Relaxed surfaces of La4Sb2Sn (I-42d)

Miller indices refer to the conventional cell with roughly a = 9.7 Å, c = 9.7 Å. A slab's termination, or an adsorbate's site, needn't be the most stable one. Unless it was free, the lattice is the bulk crystal's, which may come from another functional.

A (211) slab (16 La, 8 Sb and 4 Sn atoms), relaxed in RPBE with the first 10 atoms held:
28
Lattice="8.5278 0 0 0.0105 13.9281 0 0 0 23.3717" pbc="T T F"
Sb 7.105 4.348 10.403
Sb 2.846 7.83 10.407
La 4.562 2.611 11.524
La 0.327 9.561 11.532
La 6.002 7.055 11.839
La 1.745 5.107 11.859
La 3.329 13.047 12.4
La 7.593 13.062 12.426
Sn 1.418 1.735 12.917
Sb 5.687 10.442 12.918
La 7.551 11.723 8.098
La 3.235 0.535 8.216
Sb 2.604 3.657 8.704
La 4.824 5.974 8.661
La 0.519 6.276 8.675
Sn 6.876 8.626 8.708
Sb 1.495 12.309 9.846
Sn 5.783 13.773 9.818
La 0.248 1.673 9.915
La 4.509 10.524 9.945
La 7.345 3.653 13.733
La 3.061 8.499 13.746
Sb 4.372 5.241 13.934
Sn 0.087 6.927 13.934
Sb 5.597 0.925 14.273
Sb 1.35 11.262 14.265
La 3.249 2.668 15.201
La 7.547 9.527 15.215

A (211) slab (16 La, 8 Sb and 4 Sn atoms), relaxed in RPBE with the first 16 atoms held:
28
Lattice="8.5278 0 0 0.0105 13.9281 0 0 0 23.3717" pbc="T T F"
La 7.551 11.723 6.848
La 3.235 0.535 6.966
La 4.824 5.974 7.411
La 0.519 6.276 7.425
Sb 2.604 3.657 7.454
Sn 6.876 8.626 7.458
Sb 1.495 12.309 8.596
Sn 5.783 13.773 8.568
La 0.248 1.673 8.665
La 4.509 10.524 8.695
Sb 7.105 4.348 9.153
Sb 2.846 7.83 9.157
La 4.562 2.611 10.274
La 0.327 9.561 10.282
La 1.745 5.107 10.609
La 6.002 7.055 10.589
La 3.319 13.035 11.367
La 7.592 13.114 11.419
Sn 1.335 1.799 11.65
Sb 5.621 10.364 11.669
La 7.291 3.691 12.499
La 3.016 8.473 12.514
Sb 4.348 5.272 12.691
Sn 0.07 6.9 12.696
Sb 5.515 0.973 13.118
Sb 1.287 11.227 13.1
La 3.143 2.747 13.958
La 7.473 9.458 13.982

A (211) slab with N added as an adsorbate (16 La, 1 N, 8 Sb and 4 Sn atoms), relaxed in RPBE with the first 16 atoms held:
29
Lattice="8.5278 0 0 0.0105 13.9281 0 0 0 23.3717" pbc="T T F"
La 3.249 2.668 6.92
La 7.547 9.527 6.907
Sb 5.597 0.925 7.849
Sb 1.35 11.262 7.857
Sb 4.372 5.241 8.188
Sn 0.087 6.927 8.188
La 7.345 3.653 8.389
La 3.061 8.499 8.375
Sn 1.418 1.735 9.205
Sb 5.687 10.442 9.204
La 3.329 13.047 9.721
La 7.593 13.062 9.696
La 1.745 5.107 10.262
La 6.002 7.055 10.282
La 4.562 2.611 10.598
La 0.327 9.561 10.589
Sb 7.139 4.361 11.686
Sb 2.841 7.766 11.683
Sn 5.864 0.105 12.103
La 0.33 1.682 12.259
Sb 1.388 12.343 12.311
La 4.42 10.49 12.396
Sn 6.946 8.562 13.288
Sb 2.668 3.6 13.4
La 4.847 5.958 13.478
La 0.564 6.212 13.49
La 7.096 11.806 14.211
N 4.868 11.859 14.334
La 3.653 13.665 14.259

A (211) slab (16 La, 8 Sb and 4 Sn atoms), relaxed in RPBE with the first 16 atoms held:
28
Lattice="8.5278 0 0 0.0105 13.9281 0 0 0 23.3717" pbc="T T F"
La 3.249 2.668 6.92
La 7.547 9.527 6.907
Sb 5.597 0.925 7.849
Sb 1.35 11.262 7.857
Sb 4.372 5.241 8.188
Sn 0.087 6.927 8.188
La 7.345 3.653 8.389
La 3.061 8.499 8.375
Sn 1.418 1.735 9.205
Sb 5.687 10.442 9.204
La 3.329 13.047 9.721
La 7.593 13.062 9.696
La 1.745 5.107 10.262
La 6.002 7.055 10.282
La 4.562 2.611 10.598
La 0.327 9.561 10.589
Sb 7.12 4.381 11.682
Sb 2.869 7.798 11.655
La 0.245 1.687 12.206
La 4.504 10.511 12.169
Sb 1.498 12.301 12.271
Sn 5.783 13.766 12.312
Sb 2.612 3.657 13.427
La 0.536 6.287 13.438
Sn 6.876 8.623 13.416
La 4.835 5.969 13.456
La 3.225 0.527 13.907
La 7.559 11.708 14.012
